Relaxed surfaces of Sc3Pt2Mg3 (P4/mmm)

Miller indices refer to the conventional cell with roughly a = 3.4 Å, c = 14.3 Å. A slab's termination, or an adsorbate's site, needn't be the most stable one. Unless it was free, the lattice is the bulk crystal's, which may come from another functional.

A (001) slab (3 Mg, 2 Pt and 3 Sc atoms), relaxed in r2SCAN with the first 4 atoms held:
8
Lattice="3.325 0 0 0 3.325 0 0 0 27.6884" pbc="T T F"
Sc 0 0 11.669
Pt 1.663 1.663 13.189
Sc 0 0 14.836
Pt 1.663 1.663 16.482
Mg 0 0 7.558
Mg 1.663 1.663 9.481
Sc 0 0 18.01
Mg 1.663 1.663 20.15
